Relaxed point defects in HfS2 (P-3m1)

Each is one defect in a periodic cell, named by the atoms that it adds and removes. Nearby atoms may have rearranged, and its site needn't be the most stable one. Unless it was free, the lattice is the bulk crystal's, which may come from another functional.

Sc in place of one Hf atom (Hf17S36Sc, charge +1), relaxed in r2SCAN+rVV10:
54
Lattice="10.8909 0 0 5.4455 9.4318 0 0 0 11.7604" pbc="T T T"
Hf 3.66 6.332 0.007
Hf 5.514 3.119 0.059
Hf 7.292 6.267 0.066
Hf 9.094 9.42 0.257
S 11.267 1.88 0.915
S 7.405 2.1 1.373
S 9.134 5.104 1.362
S 3.676 2.211 1.49
S 5.452 5.231 1.454
S 12.691 5.351 1.499
S 7.228 8.286 1.49
S 14.382 8.33 1.482
S 10.906 8.382 1.503
S 1.816 1.048 4.44
S 5.447 1.052 4.445
S 9.085 1.053 4.434
S 10.892 4.183 4.438
S 5.451 7.336 4.449
S 9.073 7.333 4.448
S 12.708 7.335 4.447
S 3.633 4.191 4.451
S 7.262 4.193 4.45
Hf 0 -0.001 5.878
Hf 7.264 0.001 5.876
Hf 1.817 3.142 5.881
Hf 5.448 3.143 5.882
Hf 9.073 3.143 5.883
Hf 3.634 6.29 5.879
Hf 7.261 6.29 5.886
Hf 10.892 6.287 5.877
Hf 9.08 9.43 5.878
S 3.626 2.091 7.325
S 7.262 2.091 7.314
S 10.893 2.094 7.319
S 5.445 5.238 7.314
S 9.081 5.24 7.315
S 12.708 5.239 7.309
S 7.262 8.393 7.324
S 10.895 8.384 7.31
S 14.522 8.384 7.309
S 9.011 0.967 10.25
S 3.757 4.216 10.267
S 7.257 4.191 10.26
S 10.973 4.291 10.277
S 5.465 7.157 10.273
S 12.705 7.321 10.306
S 5.313 1.033 10.39
S 9.038 7.459 10.39
S 1.46 1.268 10.828
Hf 9.056 3.136 11.502
Hf 7.244 0.003 11.682
Hf 12.916 3.512 11.747
Hf 10.847 6.338 11.714
Sc 5.26 9.085 11.754

Sc in place of one Hf atom (Hf35S72Sc, charge -1), relaxed in r2SCAN+rVV10:
108
Lattice="10.8909 -6.2879 -5.8802 0 12.5758 -5.8802 10.8909 6.2879 5.8802" pbc="T T T"
S 10.896 -2.087 -7.318
S 9.078 1.052 -7.314
S 12.709 1.052 -7.314
S 7.264 4.191 -7.315
S 10.895 4.193 -7.314
S 14.526 4.192 -7.315
S 5.452 7.334 -7.314
S 9.081 7.336 -7.314
S 12.71 7.336 -7.314
S 16.336 7.335 -7.315
S 3.642 10.478 -7.318
S 7.267 10.478 -7.314
S 10.895 10.481 -7.315
S 14.52 10.479 -7.314
S 18.15 10.473 -7.316
Hf 9.095 -3.171 -5.881
Hf 7.27 -0.011 -5.88
Hf 10.894 -0.01 -5.877
Hf 5.449 3.143 -5.881
Hf 9.079 3.141 -5.882
Hf 12.711 3.142 -5.882
Hf 3.627 6.298 -5.88
Hf 7.262 6.288 -5.883
Hf 10.896 6.288 -5.883
Hf 14.528 6.288 -5.882
Hf 5.44 9.437 -5.877
Hf 9.078 9.435 -5.882
Hf 12.711 9.433 -5.881
Hf 16.348 9.437 -5.876
Hf 1.804 9.462 -5.88
S 12.712 -1.039 -4.45
S 5.451 5.237 -4.451
S 10.895 -4.148 -4.446
S 9.077 -1.037 -4.448
S 7.264 2.098 -4.45
S 10.895 2.102 -4.449
S 14.526 2.098 -4.45
S 9.081 5.24 -4.45
S 12.709 5.24 -4.449
S 16.338 5.237 -4.449
S 3.642 8.375 -4.448
S 7.27 8.38 -4.45
S 10.894 8.382 -4.449
S 14.519 8.379 -4.449
S 18.147 8.376 -4.449
S 1.857 11.506 -4.442
S 5.459 11.525 -4.45
S 9.083 11.528 -4.45
S 12.708 11.526 -4.449
S 16.328 11.524 -4.448
S 19.932 11.505 -4.446
S 9.083 1.048 -1.431
S 12.707 1.049 -1.432
S 1.856 1.07 -1.439
S 5.459 1.051 -1.432
S 16.328 1.052 -1.433
S 19.932 1.07 -1.435
S 3.642 4.201 -1.433
S 7.269 4.195 -1.431
S 10.895 4.193 -1.431
S 14.519 4.196 -1.433
S 18.146 4.2 -1.432
S 5.451 7.339 -1.431
S 9.081 7.335 -1.431
S 12.709 7.336 -1.431
S 16.338 7.338 -1.431
S 7.264 10.477 -1.431
S 10.895 10.474 -1.432
S 14.526 10.477 -1.431
S 9.076 13.612 -1.433
S 12.712 13.615 -1.432
S 10.895 16.723 -1.437
Sc 0.006 -0.001 0
Hf 3.599 0.001 0.001
Hf 7.252 0 -0.001
Hf 10.896 0 -0.001
Hf 14.538 0 0
Hf 18.186 -0.001 -0.001
Hf 1.804 3.114 -0.002
Hf 5.439 3.138 -0.004
Hf 9.078 3.141 0.001
Hf 12.712 3.141 0
Hf 16.347 3.139 -0.004
Hf 3.628 6.277 -0.001
Hf 7.261 6.288 0.001
Hf 10.895 6.287 0.002
Hf 14.528 6.287 0.001
Hf 5.449 9.432 -0.001
Hf 9.079 9.434 0.001
Hf 12.711 9.434 0.001
Hf 7.269 12.587 -0.001
Hf 10.894 12.585 -0.004
Hf 9.099 15.745 0
S 3.642 2.099 1.438
S 7.267 2.097 1.433
S 10.896 2.095 1.433
S 14.521 2.097 1.434
S 18.147 2.1 1.435
S 5.451 5.241 1.433
S 9.08 5.24 1.433
S 12.709 5.239 1.433
S 16.336 5.241 1.434
S 7.264 8.384 1.434
S 10.895 8.382 1.433
S 14.526 8.383 1.434
S 9.078 11.524 1.433
S 12.709 11.524 1.434
S 10.898 14.662 1.438

P in place of one S atom (Hf36PS71, charge -1), relaxed in r2SCAN+rVV10:
108
Lattice="10.8909 -6.2879 -5.8802 0 12.5758 -5.8802 10.8909 6.2879 5.8802" pbc="T T T"
Hf 10.898 6.352 -11.69
S 10.899 -2.08 -7.295
S 9.087 1.055 -7.316
S 12.708 1.055 -7.316
S 7.268 4.196 -7.313
S 10.898 4.194 -7.31
S 14.529 4.197 -7.315
S 5.453 7.339 -7.314
S 9.084 7.34 -7.309
S 12.711 7.34 -7.309
S 16.343 7.339 -7.315
S 3.643 10.485 -7.315
S 7.267 10.484 -7.31
S 10.898 10.482 -7.308
S 14.53 10.484 -7.311
S 18.154 10.485 -7.315
Hf 10.898 -0.009 -5.87
Hf 5.457 3.141 -5.88
Hf 9.081 3.138 -5.878
Hf 12.716 3.138 -5.879
Hf 3.634 6.298 -5.88
Hf 7.265 6.289 -5.88
Hf 10.898 6.286 -5.878
Hf 14.531 6.29 -5.881
Hf 5.444 9.437 -5.878
Hf 9.079 9.437 -5.878
Hf 12.718 9.438 -5.879
Hf 16.352 9.436 -5.879
Hf 3.627 12.585 -5.87
Hf 18.168 12.584 -5.87
Hf 9.137 -3.173 -5.808
Hf 12.661 -3.171 -5.81
S 7.265 2.096 -4.453
S 14.532 2.096 -4.455
S 16.345 5.242 -4.451
S 3.634 8.385 -4.453
S 18.163 8.386 -4.454
P 10.901 -4.188 -4.35
S 9.077 -1.014 -4.432
S 12.719 -1.014 -4.433
S 10.899 2.11 -4.445
S 5.451 5.242 -4.45
S 9.081 5.242 -4.447
S 12.716 5.242 -4.448
S 7.266 8.384 -4.447
S 10.899 8.387 -4.449
S 14.53 8.384 -4.448
S 1.846 11.51 -4.432
S 5.463 11.525 -4.446
S 9.084 11.533 -4.448
S 12.713 11.533 -4.448
S 16.333 11.524 -4.445
S 19.95 11.51 -4.432
S 1.832 1.046 -1.414
S 5.453 1.046 -1.436
S 16.343 1.047 -1.435
S 19.962 1.045 -1.414
S 9.084 1.051 -1.434
S 12.713 1.051 -1.434
S 3.631 4.192 -1.433
S 7.271 4.195 -1.436
S 10.899 4.196 -1.432
S 14.526 4.195 -1.436
S 18.167 4.192 -1.43
S 5.455 7.343 -1.437
S 9.085 7.341 -1.431
S 12.712 7.34 -1.431
S 16.341 7.343 -1.436
S 7.269 10.484 -1.431
S 10.899 10.483 -1.431
S 14.529 10.483 -1.43
S 9.082 13.625 -1.436
S 12.715 13.624 -1.436
S 10.899 16.78 -1.43
Hf 7.262 0.01 0.002
Hf 10.899 0.007 0
Hf 14.535 0.01 0.002
Hf 5.424 3.149 -0.016
Hf 9.076 3.147 -0.001
Hf 12.72 3.146 -0.001
Hf 16.373 3.15 -0.015
Hf 3.625 6.266 -0.017
Hf 7.261 6.287 -0.007
Hf 10.899 6.287 0.001
Hf 14.535 6.287 -0.006
Hf 18.171 6.266 -0.016
Hf 5.449 9.429 -0.001
Hf 9.08 9.437 0.001
Hf 12.716 9.437 0.002
Hf 7.271 12.587 -0.001
Hf 10.898 12.587 -0.005
Hf 9.1 15.746 -0.015
Hf 12.698 15.746 -0.015
S 3.668 2.089 1.447
S 7.268 2.104 1.426
S 10.898 2.101 1.431
S 14.53 2.103 1.426
S 18.129 2.089 1.448
S 5.451 5.242 1.426
S 9.081 5.244 1.43
S 12.716 5.244 1.431
S 16.345 5.243 1.427
S 7.268 8.384 1.43
S 10.898 8.386 1.432
S 14.529 8.384 1.431
S 9.084 11.533 1.431
S 12.711 11.532 1.431
S 10.898 14.676 1.428

One interstitial H atom (HHf18S36, charge +1), loosely relaxed in r2SCAN+rVV10:
55
Lattice="10.8909 0 0 5.4455 9.4318 0 0 0 11.7607" pbc="T T T"
Hf 5.436 3.118 0.027
Hf 7.253 6.286 0.022
Hf 14.496 6.29 0.03
S 3.605 2.079 1.431
S 7.273 2.075 1.4
S 10.829 2.056 1.382
S 5.434 5.228 1.436
S 9.055 5.2 1.403
S 12.686 5.226 1.434
S 7.216 8.389 1.399
S 10.876 8.369 1.4
S 14.512 8.405 1.395
H 10.484 1.838 2.662
S 1.835 1.037 4.425
S 5.472 1.042 4.408
S 9.118 1.047 4.411
S 3.651 4.18 4.419
S 7.292 4.178 4.419
S 10.913 4.176 4.423
S 5.471 7.334 4.419
S 9.095 7.324 4.411
S 12.736 7.324 4.406
Hf 5.47 3.137 5.848
Hf 3.658 6.277 5.848
Hf 7.281 6.275 5.844
Hf 10.917 6.284 5.842
Hf 9.106 9.42 5.845
Hf 12.718 9.414 5.839
Hf 1.845 3.136 5.871
Hf 9.097 3.143 5.879
Hf 5.476 9.414 5.881
S 3.66 2.08 7.289
S 7.282 2.074 7.281
S 10.916 2.086 7.3
S 5.468 5.228 7.287
S 9.104 5.239 7.29
S 12.728 5.237 7.287
S 7.295 8.371 7.291
S 10.922 8.376 7.281
S 14.535 8.376 7.283
S 5.412 1.049 10.303
S 9.062 1.041 10.271
S 1.774 1.077 10.335
S 10.893 4.131 10.337
S 3.638 4.195 10.311
S 7.19 4.204 10.286
S 5.421 7.264 10.284
S 9.059 7.32 10.307
S 12.691 7.303 10.307
Hf 8.969 3.171 11.64
Hf 5.416 9.327 11.629
Hf 1.911 3.199 11.715
Hf 10.865 6.274 11.735
Hf 9.057 9.412 11.734
Hf 12.673 9.414 11.695

One interstitial H atom (HHf18S36, charge -1), loosely relaxed in r2SCAN+rVV10:
55
Lattice="10.8909 0 0 5.4455 9.4318 0 0 0 11.7607" pbc="T T T"
Hf 7.26 0.006 0.015
Hf 3.633 6.291 0.015
Hf 10.897 6.295 0.018
Hf 0.144 0.086 0.11
Hf 3.48 0.084 0.097
Hf 1.812 2.973 0.098
H 1.827 1.061 0.716
S 7.261 2.114 1.395
S 5.462 5.233 1.389
S 9.062 5.234 1.388
S 12.706 5.21 1.434
S 10.866 8.401 1.436
S 14.535 8.395 1.436
S 3.789 2.182 1.508
S 10.731 2.167 1.514
S 7.247 8.211 1.508
S 1.817 1.048 4.441
S 5.452 1.047 4.445
S 9.074 1.044 4.448
S 3.632 4.199 4.447
S 7.262 4.192 4.44
S 10.894 4.197 4.449
S 5.442 7.333 4.446
S 9.081 7.334 4.448
S 12.71 7.335 4.445
Hf 3.633 0.001 5.878
Hf 1.819 3.143 5.88
Hf 5.447 3.145 5.875
Hf 9.075 3.144 5.875
Hf 7.26 6.287 5.875
Hf 10.897 6.292 5.881
Hf 14.521 6.29 5.882
Hf 5.446 9.43 5.879
Hf 12.706 9.427 5.878
S 3.635 2.096 7.305
S 7.26 2.093 7.309
S 10.89 2.096 7.304
S 5.446 5.238 7.312
S 9.078 5.241 7.309
S 12.708 5.236 7.313
S 7.264 8.38 7.304
S 10.89 8.385 7.314
S 14.524 8.385 7.313
S 1.811 1.044 10.135
S 7.261 4.189 10.248
S 12.704 7.337 10.332
S 9.085 7.397 10.35
S 5.401 1.012 10.351
S 9.12 1.017 10.354
S 3.577 4.172 10.355
S 10.946 4.172 10.355
S 5.441 7.392 10.352
Hf 5.445 3.144 11.68
Hf 9.074 3.15 11.686
Hf 7.266 6.283 11.677

One interstitial H atom (HHf36S72, atomic moments summing to 0.7 μB), relaxed in r2SCAN+rVV10:
109
Lattice="10.8909 -6.2879 -5.8803 0 12.5757 -5.8803 10.8909 6.2879 5.8803" pbc="T T T"
Hf 10.941 6.318 -11.718
S 10.915 -2.115 -7.312
S 9.079 1.044 -7.319
S 12.705 1.039 -7.319
S 7.262 4.195 -7.316
S 10.894 4.192 -7.315
S 14.517 4.191 -7.316
S 5.442 7.341 -7.321
S 9.076 7.341 -7.316
S 12.706 7.337 -7.319
S 16.337 7.34 -7.317
S 3.625 10.511 -7.31
S 7.252 10.485 -7.321
S 10.887 10.478 -7.317
S 14.524 10.479 -7.317
S 18.159 10.485 -7.321
Hf 10.896 -0.017 -5.884
Hf 9.079 3.14 -5.886
Hf 12.706 3.135 -5.881
Hf 7.258 6.295 -5.886
Hf 10.889 6.289 -5.882
Hf 14.522 6.288 -5.883
Hf 5.436 9.444 -5.885
Hf 9.067 9.438 -5.882
Hf 12.705 9.434 -5.883
Hf 16.344 9.437 -5.883
Hf 12.705 -3.202 -5.845
Hf 3.578 12.606 -5.842
S 9.071 -1.051 -4.461
S 7.26 2.094 -4.455
S 10.891 2.085 -4.452
S 14.522 2.087 -4.451
S 5.443 5.241 -4.455
S 9.074 5.24 -4.453
S 12.706 5.236 -4.452
S 16.338 5.239 -4.454
S 3.625 8.381 -4.462
S 7.253 8.389 -4.45
S 10.887 8.387 -4.452
S 14.525 8.387 -4.453
S 18.158 8.388 -4.451
S 5.434 11.535 -4.451
S 9.069 11.532 -4.45
S 12.706 11.529 -4.453
S 16.343 11.531 -4.451
S 10.825 -4.154 -4.391
S 12.707 -1.064 -4.448
S 1.815 11.45 -4.392
S 19.98 11.535 -4.448
S 1.814 1.049 -1.546
S 7.266 4.195 -1.452
S 12.705 13.619 -1.451
S 5.416 1.038 -1.428
S 9.072 1.048 -1.441
S 12.706 1.047 -1.437
S 16.341 1.048 -1.44
S 19.996 1.037 -1.428
S 3.605 4.173 -1.431
S 10.893 4.194 -1.445
S 14.518 4.193 -1.444
S 18.147 4.194 -1.45
S 5.442 7.332 -1.44
S 9.076 7.339 -1.445
S 12.705 7.337 -1.446
S 16.335 7.339 -1.443
S 7.259 10.482 -1.437
S 10.89 10.478 -1.444
S 14.522 10.479 -1.444
S 9.078 13.629 -1.441
S 10.895 16.8 -1.428
Hf 7.247 0.002 -0.005
Hf 10.885 -0.001 -0.006
Hf 14.526 -0.001 -0.006
Hf 18.165 0.003 -0.005
Hf 5.452 3.149 -0.04
Hf 9.078 3.144 -0.01
Hf 12.705 3.145 -0.009
Hf 16.334 3.144 -0.009
Hf 19.964 3.147 -0.037
Hf 3.625 6.273 -0.004
Hf 7.262 6.289 -0.01
Hf 10.891 6.288 -0.012
Hf 14.52 6.288 -0.012
Hf 18.15 6.288 -0.009
Hf 5.442 9.428 -0.006
Hf 9.076 9.432 -0.008
Hf 12.706 9.432 -0.012
Hf 16.336 9.433 -0.008
Hf 7.263 12.582 -0.006
Hf 10.89 12.574 -0.009
Hf 14.521 12.575 -0.01
Hf 9.084 15.731 -0.005
Hf 12.706 15.714 -0.037
H 1.825 1.055 0.735
S 7.26 2.102 1.417
S 10.889 2.097 1.425
S 14.52 2.097 1.425
S 18.152 2.102 1.418
S 5.45 5.237 1.418
S 9.078 5.241 1.423
S 12.705 5.242 1.425
S 16.333 5.241 1.424
S 7.261 8.382 1.425
S 10.893 8.382 1.425
S 14.519 8.383 1.425
S 9.077 11.527 1.426
S 12.706 11.524 1.424
S 10.895 14.669 1.418
S 3.699 2.136 1.487

One interstitial H atom (HHf18S36, charge +1), relaxed in HSE06:
55
Lattice="10.8909 0 0 5.4455 9.4318 0 0 0 11.7607" pbc="T T T"
Hf 5.437 3.116 0.028
Hf 7.25 6.28 0.02
Hf 14.495 6.29 0.03
S 10.83 2.057 1.338
S 3.608 2.077 1.418
S 7.273 2.07 1.384
S 5.43 5.227 1.424
S 9.052 5.193 1.384
S 12.685 5.224 1.418
S 7.211 8.384 1.381
S 10.874 8.371 1.389
S 14.511 8.404 1.382
H 10.541 1.881 2.652
S 1.834 1.04 4.44
S 5.47 1.041 4.426
S 9.114 1.046 4.433
S 3.651 4.18 4.435
S 7.291 4.179 4.437
S 10.914 4.176 4.438
S 5.47 7.334 4.437
S 9.097 7.326 4.427
S 12.733 7.326 4.424
Hf 7.283 6.277 5.848
Hf 10.916 6.282 5.846
Hf 9.103 9.422 5.849
Hf 12.72 9.417 5.847
Hf 1.845 3.137 5.874
Hf 5.47 3.136 5.852
Hf 9.097 3.142 5.882
Hf 3.656 6.278 5.852
Hf 5.475 9.416 5.883
S 3.659 2.081 7.28
S 7.282 2.077 7.276
S 10.916 2.088 7.292
S 5.468 5.229 7.276
S 9.104 5.24 7.282
S 12.727 5.237 7.279
S 7.294 8.371 7.283
S 10.919 8.375 7.272
S 14.536 8.376 7.277
S 9.059 1.037 10.28
S 1.77 1.077 10.349
S 5.41 1.051 10.317
S 3.649 4.2 10.316
S 7.178 4.206 10.287
S 5.42 7.251 10.287
S 9.052 7.317 10.321
S 12.693 7.298 10.318
S 10.894 4.129 10.355
Hf 8.953 3.172 11.625
Hf 5.412 9.311 11.617
Hf 1.925 3.202 11.706
Hf 10.864 6.276 11.736
Hf 9.056 9.409 11.733
Hf 12.671 9.408 11.695

One interstitial H atom (HHf18S36, atomic moments summing to 0.6 μB), relaxed in HSE06:
55
Lattice="10.8909 0 0 5.4455 9.4318 0 0 0 11.7607" pbc="T T T"
Hf 0.034 0.018 0.041
Hf 3.588 0.023 0.031
Hf 7.257 0.002 0.008
Hf 1.816 3.094 0.028
Hf 3.632 6.29 0.005
Hf 10.893 6.297 0.006
H 1.834 1.059 0.732
S 7.257 2.105 1.405
S 5.453 5.233 1.403
S 9.069 5.237 1.403
S 12.707 5.232 1.422
S 10.884 8.392 1.429
S 14.523 8.388 1.429
S 3.691 2.128 1.467
S 10.826 2.125 1.469
S 7.257 8.314 1.471
S 1.817 1.047 4.457
S 9.075 1.049 4.456
S 5.449 1.05 4.456
S 3.633 4.193 4.458
S 7.262 4.191 4.457
S 10.891 4.192 4.458
S 5.447 7.334 4.457
S 9.076 7.334 4.458
S 12.709 7.336 4.457
Hf 3.636 -0.001 5.879
Hf 7.261 -0.001 5.879
Hf 1.817 3.146 5.881
Hf 5.448 3.144 5.882
Hf 9.075 3.143 5.882
Hf 3.632 6.288 5.882
Hf 7.26 6.285 5.883
Hf 10.893 6.289 5.881
Hf 16.334 9.43 5.879
S 3.631 2.095 7.304
S 7.261 2.094 7.307
S 10.893 2.094 7.304
S 5.445 5.238 7.308
S 9.077 5.239 7.306
S 12.708 5.24 7.305
S 7.262 8.385 7.302
S 10.894 8.383 7.305
S 14.52 8.383 7.305
S 1.813 1.045 10.242
S 5.427 1.032 10.344
S 9.095 1.034 10.349
S 3.607 4.187 10.345
S 7.259 4.192 10.296
S 10.913 4.186 10.347
S 12.707 7.337 10.34
S 5.446 7.362 10.345
S 9.077 7.361 10.342
Hf 5.455 3.149 11.717
Hf 9.071 3.148 11.723
Hf 7.262 6.282 11.721

One interstitial H atom (HHf18S36, charge -1), relaxed in HSE06:
55
Lattice="10.8909 0 0 5.4455 9.4318 0 0 0 11.7607" pbc="T T T"
Hf 7.26 0.009 0.014
Hf 3.633 6.288 0.015
Hf 10.901 6.293 0.019
Hf 0.145 0.084 0.109
Hf 3.482 0.082 0.099
Hf 1.812 2.975 0.097
H 1.824 1.057 0.748
S 7.26 2.121 1.378
S 5.465 5.231 1.375
S 9.061 5.233 1.372
S 12.709 5.212 1.425
S 10.871 8.4 1.424
S 14.534 8.394 1.422
S 3.782 2.179 1.493
S 10.735 2.166 1.496
S 7.247 8.214 1.494
S 1.817 1.048 4.457
S 5.449 1.047 4.457
S 9.076 1.046 4.458
S 3.631 4.196 4.459
S 7.263 4.192 4.453
S 10.894 4.195 4.459
S 5.444 7.335 4.458
S 9.08 7.335 4.458
S 12.708 7.335 4.459
Hf 3.633 0 5.88
Hf 1.817 3.144 5.881
Hf 5.447 3.144 5.875
Hf 9.077 3.143 5.875
Hf 3.63 6.289 5.882
Hf 7.262 6.288 5.875
Hf 10.895 6.29 5.88
Hf 5.445 9.43 5.881
Hf 12.707 9.429 5.878
S 3.634 2.095 7.295
S 7.261 2.094 7.297
S 10.891 2.096 7.294
S 5.447 5.239 7.298
S 9.077 5.239 7.297
S 12.707 5.238 7.301
S 7.263 8.382 7.294
S 10.892 8.384 7.3
S 14.523 8.384 7.301
S 1.812 1.045 10.151
S 7.258 4.188 10.259
S 12.707 7.339 10.346
S 5.4 1.009 10.363
S 9.121 1.015 10.366
S 3.572 4.174 10.363
S 10.949 4.173 10.365
S 5.437 7.393 10.364
S 9.089 7.396 10.363
Hf 5.438 3.143 11.674
Hf 9.077 3.151 11.678
Hf 7.265 6.286 11.672
